Relaxed point defects in Si3N4 (P63/m)

Each is one defect in a periodic cell, named by the atoms that it adds and removes. Nearby atoms may have rearranged, and its site needn't be the most stable one. Unless it was free, the lattice is the bulk crystal's, which may come from another functional.

Ge in place of one N atom (GeN47Si36, charge +3), loosely relaxed in r2SCAN:
84
Lattice="3.8028 -6.5866 5.8114 -7.6056 0 5.8114 -3.8028 -6.5866 -5.8114" pbc="T T T"
Ge -3.842 -6.084 -5.083
N -2.404 -4.591 -2.269
N -2.741 -8.786 -2.184
N -6.173 -6.392 -2.164
Si -3.575 -9.281 -0.767
N -1.462 -6.734 -0.762
Si -1.582 -5.003 -0.775
N -4.773 -4.423 -0.757
N -1.034 -11.039 -0.667
N -5.102 -8.523 -0.707
N -8.997 -6.801 -0.697
Si -6.17 -5.435 -0.713
N -1.346 -1.956 -0.728
Si -1.028 -10 0.724
N -2.566 -8.941 0.73
N -7.543 -8.803 0.741
N -0.025 -8.673 0.716
Si -5.971 -8.099 0.733
Si -8.909 -7.79 0.723
Si -1.337 -7.541 0.722
N -6.167 -6.384 0.729
N -2.39 -4.552 0.703
Si -4 -3.914 0.716
N -3.81 -2.197 0.718
Si -2.223 -1.601 0.725
N -1.033 -11.04 2.113
N -9.014 -6.798 2.149
Si -9.101 -5.054 2.109
Si -2.517 -12.064 2.222
Si -5.414 -11.661 2.219
N -3.817 -10.974 2.197
Si -3.583 -9.275 2.232
N -5.119 -8.533 2.175
N -1.461 -6.732 2.199
Si -6.169 -5.436 2.18
Si 1.405 -5.434 2.169
Si -1.586 -5.001 2.183
N -7.538 -4.373 2.169
N -4.782 -4.411 2.178
N 0.027 -4.393 2.184
Si -7.363 -2.654 2.178
Si 0.254 -2.695 2.169
N -1.324 -1.944 2.173
Si -0.177 -10.491 3.604
N -2.752 -8.764 3.641
N -0.003 -8.777 3.587
Si -5.986 -8.101 3.637
Si 1.604 -8.132 3.613
Si -8.974 -7.728 3.625
Si -1.371 -7.716 3.639
N -6.18 -6.386 3.632
N 1.416 -6.404 3.615
N -2.403 -4.566 3.647
Si -4 -3.9 3.641
N -6.566 -2.15 3.629
N -3.767 -2.184 3.65
Si -2.174 -1.529 3.645
Si -5.153 -1.154 3.633
N -6.218 -11.214 3.71
Si -7.784 -10.493 3.651
N -7.592 -8.774 3.655
Si 1.289 -5.482 5.042
N -3.737 -10.963 5.091
Si -3.562 -9.244 5.1
N -5.175 -8.598 5.09
N -1.365 -6.775 5.09
Si -6.203 -5.427 5.077
Si -1.612 -5.062 5.1
N -7.584 -4.385 5.061
N -4.806 -4.405 5.094
N -0.007 -4.392 5.103
Si -7.359 -2.685 5.07
Si -5.302 -11.652 5.153
N -2.772 -8.724 6.542
Si -5.984 -8.1 6.532
Si -1.371 -7.725 6.544
N -6.192 -6.382 6.531
N 1.455 -6.404 6.539
N -6.545 -2.187 6.529
N -2.418 -4.628 6.568
Si -3.995 -3.929 6.552
N -5.179 -8.6 7.974
N -1.35 -6.78 8.004
N -4.795 -4.419 8.02

Ge in place of one N atom (GeN47Si36, atomic moments summing to 0.6 μB), loosely relaxed in r2SCAN:
84
Lattice="3.8028 -6.5866 5.8114 -7.6056 0 5.8114 -3.8028 -6.5866 -5.8114" pbc="T T T"
N -2.794 -8.785 -2.155
N -6.273 -6.421 -2.156
N -2.381 -4.507 -2.227
Si -1.405 -7.744 -2.126
N -1.006 -11.241 -0.765
N -1.626 -6.683 -0.766
Si -3.666 -9.281 -0.738
N -5.237 -8.584 -0.742
N -8.963 -6.834 -0.741
Si -6.206 -5.464 -0.725
Si -1.607 -4.97 -0.747
N -4.796 -4.447 -0.748
N -1.355 -1.934 -0.748
Si -0.204 -10.913 0.729
N -7.605 -8.785 0.749
Ge 0.003 -8.786 0.742
N -3.006 -8.694 0.724
Si -6.018 -8.121 0.74
Si -8.973 -7.742 0.741
Si -1.743 -7.54 0.728
N -6.168 -6.398 0.735
N -2.409 -4.517 0.722
Si -4.024 -3.903 0.708
N -3.802 -2.197 0.686
Si -2.214 -1.537 0.708
Si -2.49 -12.087 2.195
Si -5.419 -11.667 2.183
N -0.999 -11.247 2.221
N -3.827 -11.001 2.176
Si -3.649 -9.288 2.193
N -5.228 -8.582 2.223
N -8.971 -6.828 2.224
N -1.634 -6.686 2.222
Si -6.2 -5.45 2.181
Si 1.391 -5.372 2.193
Si -9.146 -5.107 2.194
Si -1.614 -4.975 2.195
N -7.574 -4.405 2.176
N -4.802 -4.43 2.169
N -0.004 -4.362 2.177
Si -7.3 -2.703 2.195
Si 0.214 -2.649 2.182
N -1.368 -1.949 2.169
Si -0.214 -10.521 3.59
N -2.71 -8.86 3.584
N 0.001 -8.784 3.575
Si 1.614 -8.104 3.59
Si -1.396 -7.729 3.591
N 1.293 -6.4 3.583
Si -4.014 -3.888 3.62
N -3.802 -2.198 3.563
Si -2.232 -1.537 3.619
Si -5.159 -1.168 3.621
N -6.207 -11.204 3.657
Si -7.803 -10.522 3.685
Si -6.001 -8.087 3.684
N -6.206 -6.363 3.654
N -2.42 -4.532 3.656
N -6.513 -2.227 3.656
N -7.605 -8.784 3.754
N -4.973 -8.429 5.044
Si -5.341 -11.711 5.074
N -3.774 -10.997 5.09
Si -3.497 -9.299 5.063
N -1.45 -6.799 5.065
Si 1.305 -5.498 5.062
Si -6.201 -5.361 5.073
Si -1.625 -5.07 5.087
N -7.602 -4.362 5.09
N -0.027 -4.409 5.089
N -4.811 -4.349 5.069
Si -7.376 -2.647 5.087
N -6.179 -11.432 6.536
N -2.705 -8.83 6.533
Si -5.656 -7.898 6.538
Si -1.365 -7.739 6.521
N 1.316 -6.417 6.532
N -6.02 -6.226 6.535
N -2.453 -4.635 6.548
N -6.587 -2.148 6.548
Si -4.021 -3.904 6.552
N -4.971 -8.419 8.031
N -1.432 -6.801 7.982
N -4.813 -4.358 8.035

Ge in place of one N atom (GeN47Si36, charge +2, atomic moments summing to 0.7 μB), loosely relaxed in r2SCAN:
84
Lattice="3.8028 -6.5866 5.8114 -7.6056 0 5.8114 -3.8028 -6.5866 -5.8114" pbc="T T T"
N -2.797 -8.783 -2.154
N -6.236 -6.41 -2.163
N -2.389 -4.509 -2.228
Si -1.454 -7.716 -2.12
N -1.009 -11.266 -0.761
N -1.632 -6.656 -0.769
N -4.8 -4.415 -0.757
N -1.39 -1.949 -0.754
Si -3.664 -9.289 -0.736
N -5.225 -8.581 -0.726
N -8.949 -6.84 -0.736
Si -6.189 -5.462 -0.728
Si -1.613 -4.931 -0.745
Ge -0.019 -8.817 0.343
Si -0.184 -10.989 0.716
N -2.943 -8.704 0.736
Si -6.021 -8.112 0.741
Si -8.974 -7.746 0.742
Si -1.776 -7.461 0.723
N -6.153 -6.392 0.735
N -2.42 -4.53 0.73
Si -4.028 -3.898 0.711
N -3.812 -2.196 0.668
Si -2.224 -1.538 0.715
N -7.602 -8.785 0.807
Si -2.483 -12.078 2.192
Si -5.409 -11.671 2.181
N -1.008 -11.177 2.192
N -3.821 -10.994 2.181
Si -3.644 -9.293 2.211
N -5.232 -8.582 2.228
N -8.943 -6.84 2.235
N -1.562 -6.692 2.209
Si -6.192 -5.442 2.176
Si 1.376 -5.353 2.218
Si -9.134 -5.114 2.21
Si -1.608 -4.962 2.199
N -7.572 -4.408 2.183
N -4.809 -4.413 2.174
N -0.004 -4.348 2.18
Si -7.313 -2.713 2.197
Si 0.204 -2.636 2.177
N -1.381 -1.958 2.173
N -0.015 -8.781 3.43
Si -0.214 -10.513 3.581
N -2.737 -8.822 3.603
Si 1.583 -8.104 3.594
Si -1.397 -7.724 3.594
N 1.297 -6.4 3.588
Si -4.012 -3.889 3.625
N -6.55 -2.189 3.645
N -3.8 -2.198 3.586
Si -2.227 -1.532 3.626
Si -5.161 -1.168 3.62
N -6.195 -11.202 3.663
Si -7.797 -10.585 3.694
Si -5.972 -8.058 3.682
N -6.207 -6.358 3.66
N -2.427 -4.556 3.655
N -7.613 -8.787 4.023
Si -5.321 -11.725 5.077
N -3.765 -11.001 5.095
Si -3.487 -9.316 5.077
N -5.006 -8.456 5.065
N -1.427 -6.801 5.062
Si 1.288 -5.513 5.074
Si -6.214 -5.333 5.067
Si -1.625 -5.073 5.09
N -0.026 -4.408 5.098
N -7.608 -4.342 5.093
N -4.814 -4.348 5.082
Si -7.392 -2.623 5.086
N -6.163 -11.446 6.549
N -2.738 -8.793 6.542
Si -5.551 -7.827 6.546
Si -1.367 -7.732 6.525
N 1.33 -6.418 6.542
N -6.056 -6.227 6.545
N -6.599 -2.129 6.546
N -2.452 -4.642 6.551
Si -4.01 -3.903 6.556
N -5.05 -8.479 8.011
N -1.417 -6.799 7.986
N -4.812 -4.35 8.043
